Relaxed surfaces of Ta2Si (I4/mcm)

Miller indices refer to the conventional cell with roughly a = 6.1 Å, c = 5.0 Å. A slab's termination, or an adsorbate's site, needn't be the most stable one. Unless it was free, the lattice is the bulk crystal's, which may come from another functional.

A (211) slab (10 Si and 20 Ta atoms), relaxed in r2SCAN+rVV10:
30
Lattice="5.0285 0 0 -1.2449 7.8553 0 0 0 25.7698" pbc="T T F"
Si 1.921 5.191 7.351
Ta 0.703 0.819 7.896
Ta 3.144 2.898 8.134
Ta -0.659 5.626 8.172
Si 0.637 3.359 8.349
Ta 1.916 7.526 8.48
Si 4.368 1.527 9.902
Ta 1.893 5.067 10.05
Ta 1.826 1.994 10.452
Ta -0.654 7.118 10.459
Ta 4.391 3.958 10.808
Si 1.87 7.561 11.081
Si 0.643 5.718 12.297
Ta 4.437 1.503 12.499
Ta 1.879 3.48 12.847
Ta 3.149 6.166 12.923
Ta 1.836 0.288 13.271
Si 4.385 3.929 13.473
Si 3.159 2.085 14.688
Ta 0.637 5.688 14.961
Ta 0.654 2.529 15.311
Ta 3.203 7.653 15.318
Ta 3.135 4.579 15.72
Si 1.905 0.264 15.868
Ta 3.112 2.121 17.289
Si -0.637 6.287 17.42
Ta 0.659 4.02 17.598
Ta 1.885 6.748 17.636
Ta 0.542 0.972 17.874
Si 3.107 4.455 18.419

A (112) slab (10 Si and 20 Ta atoms), relaxed in r2SCAN+rVV10:
30
Lattice="5.0285 0 0 0 8.7049 0 0 0 25.0439" pbc="T T F"
Ta 0.608 2.176 7.883
Si 1.962 4.378 7.96
Si 1.962 8.679 7.96
Ta 4.524 5.121 8.32
Ta 4.524 7.937 8.32
Ta 3.142 2.176 8.887
Ta 1.879 6.529 9.481
Ta 0.648 0.724 10.334
Ta 0.648 3.628 10.334
Si 3.135 4.364 10.346
Si 3.135 8.694 10.346
Ta 4.47 6.529 11.04
Ta 3.133 2.176 11.838
Si 4.414 4.365 12.522
Ta 1.9 5.131 12.522
Ta 1.9 7.926 12.522
Si 4.414 8.693 12.522
Ta 0.667 2.176 13.206
Ta 4.358 6.529 14.004
Ta 3.152 0.724 14.71
Ta 3.152 3.628 14.71
Si 0.665 4.364 14.698
Si 0.665 8.694 14.698
Ta 1.921 6.529 15.562
Ta 0.658 2.176 16.157
Ta 4.305 5.121 16.724
Ta 4.305 7.937 16.724
Si 1.837 4.378 17.084
Si 1.837 8.679 17.084
Ta 3.192 2.176 17.161

A (101) slab (8 Si and 16 Ta atoms), relaxed in r2SCAN+rVV10:
24
Lattice="5.0285 0 0 -1.2612 4.8678 0 0 0 29.218" pbc="T T F"
Si -0.611 4.337 7.591
Ta 0.742 2.03 7.667
Ta 3.167 0.186 8.193
Ta 3.177 2.702 9.344
Si 0.648 3.433 9.756
Ta 0.616 0.802 10.052
Ta 3.208 0.169 11.355
Si 1.91 2.424 11.661
Ta -0.607 3.105 12.03
Ta 0.643 0.78 13.295
Si 3.157 1.458 13.641
Ta 1.863 3.715 13.958
Ta -0.585 3.08 15.26
Si 4.41 0.469 15.577
Ta 1.896 1.146 15.923
Ta 1.884 3.69 17.187
Si -0.632 4.371 17.557
Ta 4.359 1.758 17.863
Ta 1.923 1.125 19.166
Si 0.629 3.362 19.462
Ta 3.129 4.093 19.874
Ta 4.401 1.741 21.025
Si 1.889 2.458 21.627
Ta 0.535 4.764 21.551

A (521) slab (20 Si and 40 Ta atoms), relaxed in r2SCAN+rVV10:
60
Lattice="8.719 0 0 -2.1633 9.8174 0 0 0 25.4893" pbc="T T F"
Si 3.218 1.631 7.418
Ta 5.475 0.098 7.754
Si 5.362 2.736 7.839
Ta 4.651 7.239 7.849
Ta 2.011 7.325 7.888
Ta 3.256 4.193 8.081
Si 7.682 3.981 8.421
Ta 1.118 2.438 8.781
Si 1.025 5.099 8.899
Ta 0.416 9.416 8.879
Ta 6.078 9.393 8.936
Ta -1.088 6.622 9.041
Ta 5.513 4.667 9.714
Si 3.296 6.141 9.74
Ta 6.92 1.831 9.796
Ta 3.976 1.879 9.986
Ta 3.298 8.755 10.167
Si 5.457 7.272 10.276
Si -1.083 8.479 10.813
Ta 1.064 6.94 10.891
Ta -0.343 4.148 11.029
Ta 2.52 4.065 11.037
Ta 1.145 1.242 11.23
Si 1.114 9.558 11.375
Si 5.477 0.914 11.905
Ta 5.479 9.236 12.043
Ta 6.951 6.324 12.156
Ta 3.981 6.373 12.219
Ta 5.452 3.506 12.3
Si 7.654 2.02 12.417
Si 1.084 3.135 13.072
Ta 3.286 1.649 13.189
Ta -0.377 8.649 13.334
Ta 2.594 8.6 13.27
Ta 1.096 5.737 13.446
Si 3.261 4.241 13.584
Si 5.461 5.415 14.114
Ta 7.593 3.913 14.259
Ta 0.362 1.008 14.46
Ta 6.218 1.09 14.452
Ta 5.51 8.033 14.598
Si -1.061 6.494 14.676
Si 1.117 7.701 15.213
Ta 3.277 6.218 15.323
Ta 4.762 3.276 15.503
Ta 1.818 3.324 15.694
Si 3.279 8.832 15.749
Ta 3.224 0.488 15.775
Ta -1.056 8.351 16.448
Si 7.713 0.056 16.591
Ta 0.496 5.58 16.554
Ta 6.159 5.557 16.61
Ta 7.62 2.717 16.709
Si 1.056 1.174 17.068
Ta 5.482 0.962 17.409
Ta 4.564 7.647 17.601
Ta 1.923 7.734 17.64
Si 3.375 2.419 17.65
Ta 3.263 5.057 17.735
Si 5.52 3.524 18.071

A (314) slab (20 Si and 40 Ta atoms), relaxed in r2SCAN+rVV10:
60
Lattice="5.0285 0 0 2.5061 17.9473 0 0 0 24.7813" pbc="T T F"
Si 4.48 17.021 7.447
Si 5.793 8.208 7.557
Ta 7.037 16.307 7.743
Ta 0.601 1.253 7.822
Ta 1.891 5.885 7.992
Ta 3.262 9.049 8.099
Si 1.967 3.377 8.432
Si 5.679 12.478 8.518
Ta 3.209 11.764 8.634
Ta 4.358 14.705 8.669
Ta 3.169 1.061 8.835
Ta 4.489 4.107 8.843
Ta 5.652 10.029 9.436
Ta 4.354 6.881 9.473
Si 1.831 7.693 9.765
Si 5.652 16.6 9.818
Ta 6.952 14.332 9.945
Ta 3.17 17.346 9.932
Ta 0.683 2.192 10.587
Ta 1.861 5.151 10.591
Si 3.184 2.897 10.731
Si 1.877 11.864 10.837
Ta 3.234 9.584 10.946
Ta 4.409 12.571 11.014
Ta 3.125 0.439 11.702
Ta 4.395 15.314 11.722
Si 3.146 7.122 11.829
Si 6.914 16.091 11.901
Ta 4.439 4.848 11.976
Ta 5.656 7.875 12.019
Ta 5.678 10.588 12.762
Ta 6.895 13.615 12.805
Si 4.421 2.372 12.88
Si 3.16 11.341 12.952
Ta 0.675 0.077 13.079
Ta 1.911 3.149 13.06
Ta 1.897 5.892 13.768
Ta 3.073 8.879 13.835
Si 4.429 6.599 13.945
Si 3.123 15.566 14.05
Ta 4.446 13.312 14.19
Ta 5.623 16.271 14.194
Ta 3.136 1.117 14.85
Ta 4.382 4.131 14.836
Si 0.654 1.863 14.963
Si 4.475 10.77 15.016
Ta 5.683 8.434 15.345
Ta 1.952 11.582 15.308
Ta 6.846 14.357 15.938
Ta 3.137 17.402 15.946
Ta 1.948 3.759 16.112
Ta 3.097 6.699 16.147
Si 5.655 5.985 16.263
Si 4.339 15.086 16.349
Ta 3.044 9.414 16.683
Ta 4.416 12.579 16.789
Ta 4.298 2.156 17.039
Ta 5.705 17.21 16.959
Si 5.541 10.255 17.224
Si 1.826 1.442 17.334

A (413) slab (20 Si and 40 Ta atoms), relaxed in r2SCAN+rVV10:
60
Lattice="5.0285 0 0 1.2776 17.0082 0 0 0 26.614" pbc="T T F"
Si 4.433 14.848 7.36
Ta 2.999 0.337 7.93
Ta 1.83 15.452 8.126
Si 4.37 2.593 8.365
Ta 5.653 12.919 8.785
Si 3.15 13.399 8.902
Ta 4.406 5.086 8.99
Ta 3.192 10.837 9.117
Ta 1.856 3.191 9.155
Si 0.626 7.419 9.462
Ta 0.607 0.644 9.722
Ta 5.658 9.974 9.997
Ta 4.399 15.549 9.983
Ta 3.153 8.028 10.119
Si 3.139 1.229 10.279
Ta 1.873 5.409 10.748
Si 1.875 12.135 10.858
Ta 4.42 3.382 11.066
Ta 1.873 14.708 11.063
Si 4.395 6.035 11.32
Ta 4.36 12.76 11.287
Si 3.153 16.84 11.916
Ta 3.116 10.122 11.985
Ta 0.648 8.129 12.145
Ta 1.829 2.459 12.17
Ta 4.391 0.414 12.424
Si 5.631 10.753 12.486
Si 3.113 4.609 12.983
Ta 4.432 14.874 13.14
Ta 3.083 7.215 13.249
Ta 1.946 12.834 13.365
Ta 0.596 5.175 13.474
Si 1.915 15.44 13.631
Si 4.426 9.296 14.128
Ta 4.388 2.626 14.19
Ta 1.922 0.581 14.443
Ta 4.38 11.92 14.469
Ta 1.913 9.927 14.629
Si 1.876 3.208 14.698
Ta 0.669 7.289 15.327
Si 5.662 14.013 15.294
Ta 5.637 16.667 15.548
Ta 3.155 5.34 15.551
Si 3.154 7.914 15.756
Ta 3.155 14.639 15.866
Si 0.612 1.811 16.335
Ta 1.876 12.02 16.495
Ta 0.63 4.5 16.631
Ta 4.399 10.075 16.617
Ta 3.144 2.396 16.892
Si 4.402 12.63 17.152
Ta 1.836 9.212 17.497
Ta 3.173 16.858 17.459
Ta 5.651 14.962 17.624
Si 1.879 6.649 17.712
Ta 4.404 7.13 17.829
Si 4.409 0.448 18.249
Ta 3.199 4.596 18.488
Ta 0.752 2.704 18.684
Si 0.595 5.201 19.254

A (312) slab (14 Si and 28 Ta atoms), relaxed in r2SCAN+rVV10:
42
Lattice="5.0285 0 0 0.0163 12.3206 0 0 0 25.6805" pbc="T T F"
Si 3.185 9.979 7.352
Ta 3.011 0.105 8.121
Ta 0.583 10.509 8.164
Ta 4.406 7.909 8.584
Ta 1.945 5.803 8.744
Si 1.904 8.381 8.726
Si 4.391 2.334 8.793
Ta 1.896 2.899 9.5
Ta 4.408 4.842 9.538
Ta 0.63 0.253 9.92
Ta 3.146 10.449 10.019
Si 3.151 0.793 10.536
Si 0.616 6.935 10.584
Ta 0.621 9.495 10.993
Ta 3.101 7.528 11.057
Ta 4.424 2.825 11.528
Ta 1.856 4.819 11.531
Si 4.371 5.413 12.083
Si 1.885 11.541 12.062
Ta 1.82 1.797 12.538
Ta 4.393 12.072 12.595
Ta 0.686 7.418 13.142
Ta 3.158 9.464 13.086
Si 3.163 3.803 13.597
Si 0.637 9.995 13.619
Ta 0.65 4.397 14.149
Ta 3.111 6.39 14.152
Ta 4.434 1.687 14.623
Ta 1.901 12.041 14.688
Si 1.89 2.28 15.096
Si 4.384 8.422 15.145
Ta 4.405 11.087 15.662
Ta 1.876 8.962 15.76
Ta 3.126 4.373 16.142
Ta 0.61 6.317 16.181
Ta 0.561 3.412 16.936
Si 3.144 6.881 16.888
Si 0.602 0.834 16.955
Ta 3.128 1.307 17.096
Ta 1.94 11.027 17.516
Ta 4.524 9.111 17.56
Si 4.366 11.557 18.328

A (213) slab (16 Si and 32 Ta atoms), relaxed in r2SCAN+rVV10:
48
Lattice="5.0285 0 0 -1.2612 13.238 0 0 0 25.65" pbc="T T F"
Si -0.493 13.078 7.384
Ta 3.268 0.703 7.851
Si 0.657 4.119 7.94
Ta 0.654 10.81 8.008
Ta 3.208 3.425 8.171
Ta 4.329 6.278 8.213
Si 0.718 8.371 8.667
Ta 3.239 9.117 9.017
Ta 0.625 1.788 9.127
Ta 1.891 6.109 9.246
Ta 3.09 11.915 9.387
Si 0.568 12.736 9.633
Si 1.894 3.731 10.346
Ta 4.435 4.482 10.442
Ta 3.23 1.467 10.664
Ta 0.594 10.289 10.667
Ta -0.575 7.328 10.904
Si 1.924 8.063 10.995
Si 1.89 12.328 11.735
Ta -0.628 13.075 11.871
Ta 1.869 5.677 12.128
Ta 3.185 10.09 12.077
Ta 0.613 2.624 12.357
Si 3.138 3.387 12.477
Si 3.168 7.697 13.173
Ta 0.664 8.461 13.293
Ta 4.437 5.408 13.522
Ta 3.121 0.994 13.573
Ta 0.645 11.247 13.779
Si 3.154 11.995 13.915
Si 4.382 3.021 14.655
Ta 1.853 3.757 14.746
Ta 0.683 0.796 14.983
Ta 3.076 9.618 14.986
Ta 1.871 6.602 15.208
Si -0.616 7.353 15.304
Si -0.552 11.587 16.018
Ta 1.955 12.407 16.263
Ta 4.415 4.976 16.404
Ta 0.652 9.296 16.523
Ta 3.067 1.968 16.633
Si 0.559 2.714 16.983
Ta 1.977 4.806 17.437
Ta 3.098 7.659 17.48
Ta 0.623 0.275 17.642
Si 0.62 6.966 17.71
Ta 3.038 10.381 17.799
Si 0.51 11.245 18.266

A (213) slab (16 Si and 32 Ta atoms), relaxed in r2SCAN+rVV10:
48
Lattice="5.0285 0 0 -1.2612 13.238 0 0 0 26.3388" pbc="T T F"
Si 0.723 12.593 7.625
Ta 0.644 1.582 7.865
Ta 3.276 11.878 7.963
Si 1.966 3.775 8.307
Ta 4.528 4.491 8.801
Ta 3.171 1.446 8.865
Si 1.93 8.086 9.035
Ta 0.608 10.345 8.978
Ta -0.526 7.308 9.211
Si 1.886 12.343 10.002
Ta 1.876 5.684 10.133
Ta -0.593 13.087 10.061
Ta 3.188 10.073 10.281
Ta 0.636 2.683 10.536
Si 3.128 3.4 10.66
Si 3.118 7.666 11.359
Ta 0.62 8.379 11.499
Ta 4.477 5.433 11.684
Ta 3.134 1.015 11.796
Ta 0.649 11.204 11.988
Si 3.163 11.978 12.099
Si 4.421 3.068 12.819
Ta 1.907 3.808 12.947
Ta 0.662 0.793 13.16
Ta 3.138 9.574 13.179
Ta 1.893 6.559 13.392
Si -0.622 7.298 13.52
Si -0.624 11.627 14.24
Ta 1.89 12.401 14.351
Ta 0.666 9.351 14.543
Ta 4.351 4.934 14.655
Ta 3.18 1.988 14.84
Si 0.682 2.701 14.98
Si 0.672 6.967 15.679
Ta 3.164 7.683 15.803
Ta 0.612 0.294 16.058
Ta 1.924 4.683 16.205
Ta 3.132 10.517 16.278
Si 0.652 11.262 16.337
Ta 4.326 3.059 17.128
Si 1.87 2.281 17.304
Ta 3.192 0.021 17.361
Ta 4.3 5.876 17.537
Ta 0.629 8.921 17.474
Si 1.834 6.592 18.031
Ta -0.737 11.727 18.376
Ta 3.156 8.785 18.474
Si 1.816 11.012 18.713

A (431) slab (18 Si and 36 Ta atoms), relaxed in r2SCAN+rVV10:
54
Lattice="5.0285 0 0 -1.2285 15.8669 0 0 0 25.3184" pbc="T T F"
Si 1.957 4.505 7.538
Ta 3.196 2.233 7.818
Ta 1.983 11.831 7.842
Si 0.691 2.335 7.919
Ta -0.688 10.592 8.211
Ta 4.426 4.664 8.424
Si 4.423 0.072 8.558
Ta -0.649 13.537 8.721
Ta -0.557 7.678 9.044
Si 1.862 13.965 9.224
Ta 1.899 6.335 9.319
Ta 1.868 0.42 9.504
Ta 1.908 9.478 9.658
Si 0.669 11.789 10.016
Ta 1.927 3.536 10.068
Ta 4.411 2.136 10.367
Si -0.626 9.735 10.57
Ta 3.146 12.065 10.727
Ta 4.37 5.326 11.057
Si 3.115 7.646 11.208
Ta 3.183 15.164 11.182
Ta 0.606 13.83 11.624
Si 1.864 5.534 11.812
Ta 0.6 7.854 11.893
Ta 1.897 1.135 12.172
Si 0.618 3.436 12.386
Ta 0.675 10.979 12.478
Ta 3.125 9.663 12.841
Si 4.411 1.34 12.932
Ta 3.131 3.641 13.146
Ta 3.2 12.789 13.425
Si 1.936 15.109 13.507
Ta 3.194 6.812 13.695
Ta 0.617 5.478 14.136
Si 0.685 12.997 14.11
Ta -0.57 15.316 14.261
Ta 0.654 8.577 14.591
Si -0.603 10.908 14.749
Ta 0.617 2.64 14.951
Ta 3.101 1.24 15.25
Si 3.131 8.854 15.302
Ta 1.892 11.165 15.661
Ta 3.16 4.356 15.814
Ta 1.901 14.308 15.999
Si 1.938 6.678 16.094
Ta -0.671 12.965 16.275
Ta 4.449 7.106 16.597
Si 0.606 4.704 16.76
Ta 0.602 0.112 16.894
Ta -0.54 10.051 17.108
Si 4.338 2.44 17.399
Ta 1.833 2.542 17.5
Ta 1.817 8.812 17.476
Si 3.072 0.271 17.78

A (314) slab (20 Si and 40 Ta atoms), relaxed in r2SCAN+rVV10:
60
Lattice="5.0285 0 0 2.5061 17.9473 0 0 0 25.4724" pbc="T T F"
Si 3.274 17.708 7.4
Ta 4.326 15.355 7.844
Ta 3.263 0.604 7.938
Si 0.667 3.99 8.295
Si 4.445 12.848 8.336
Ta 3.217 3.282 8.461
Ta 4.325 6.114 8.722
Ta 1.943 13.719 8.812
Ta 5.807 10.642 8.886
Ta 0.628 1.575 9.288
Si 5.734 8.157 9.33
Ta 6.854 16.402 9.29
Si 4.336 17.191 9.6
Ta 3.218 8.849 9.746
Ta 1.894 5.869 9.76
Ta 3.157 11.618 10.378
Ta 4.363 14.682 10.445
Si 5.657 12.436 10.624
Si 1.898 3.41 10.655
Ta 3.237 1.13 10.796
Ta 4.437 4.149 10.81
Ta 4.437 6.936 11.48
Ta 5.624 9.926 11.481
Si 1.906 7.665 11.661
Si 5.661 16.619 11.663
Ta 6.966 14.345 11.828
Ta 3.14 17.358 11.866
Ta 0.628 2.151 12.573
Ta 1.856 5.191 12.589
Si 1.9 11.859 12.702
Si 3.145 2.911 12.771
Ta 3.189 9.579 12.883
Ta 4.417 12.62 12.9
Ta 3.108 0.426 13.644
Ta 4.41 15.36 13.606
Si 3.139 7.106 13.811
Si 6.919 16.099 13.81
Ta 4.45 4.844 13.992
Ta 5.637 7.834 13.993
Ta 5.637 10.622 14.662
Ta 6.836 13.64 14.676
Si 4.417 2.335 14.849
Si 3.147 11.361 14.818
Ta 0.682 0.088 15.027
Ta 1.888 3.153 15.094
Ta 1.827 5.922 15.727
Ta 3.151 8.901 15.712
Si 3.215 15.527 15.872
Si 4.34 6.613 16.142
Ta 4.417 13.196 16.184
Ta 5.725 16.316 16.182
Ta 4.267 4.128 16.587
Ta 3.102 1.052 16.66
Ta 5.748 8.657 16.751
Ta 1.828 11.488 17.011
Si 0.6 1.923 17.136
Si 4.377 10.781 17.177
Ta 6.811 14.167 17.535
Ta 3.225 17.363 17.629
Si 4.277 15.01 18.072

A (510) slab (18 Si and 36 Ta atoms), relaxed in r2SCAN+rVV10:
54
Lattice="5.0367 0 0 -2.5183 15.693 0 0 0 25.7174" pbc="T T F"
Ta 2.518 14.846 7.797
Si 1.195 1.45 7.891
Si 3.842 1.45 7.891
Ta 0 12.848 8.176
Ta 2.518 5.443 8.464
Ta 0 3.586 8.78
Ta 2.518 8.371 8.874
Si -1.267 10.708 8.916
Si 1.267 10.708 8.916
Ta 0 6.577 9.207
Ta 0 15.288 9.242
Ta 2.518 12.981 9.702
Ta 2.518 2.601 9.885
Ta 0 0.694 10.209
Ta 0 8.997 10.546
Si 1.27 4.793 10.622
Si 3.767 4.793 10.622
Ta 0 12.132 10.885
Ta 2.518 6.995 11.106
Ta 2.518 10.306 11.307
Si -1.252 14.499 11.531
Si 1.252 14.499 11.531
Ta 0 2.941 11.935
Ta 2.518 1.063 12.253
Ta 0 6.186 12.42
Ta 2.518 4.262 12.831
Si -1.254 8.45 12.859
Si 1.254 8.45 12.859
Ta 2.518 12.638 12.887
Ta 0 10.714 13.297
Ta 0 0.144 13.465
Ta 0 13.959 13.782
Si 1.252 2.401 14.186
Si 3.785 2.401 14.186
Ta 2.518 6.594 14.41
Ta 2.518 9.905 14.612
Ta 0 4.768 14.833
Si -1.27 12.107 15.095
Si 1.27 12.107 15.095
Ta 0 7.903 15.172
Ta 2.518 0.513 15.508
Ta 2.518 14.299 15.832
Ta 2.518 3.919 16.015
Ta 0 1.612 16.476
Ta 0 10.323 16.511
Si 1.267 6.193 16.801
Si 3.77 6.193 16.801
Ta 2.518 8.529 16.843
Ta 0 13.314 16.937
Ta 2.518 11.457 17.254
Ta 0 4.052 17.541
Si -1.195 15.45 17.827
Si 1.195 15.45 17.827
Ta 2.518 2.054 17.92
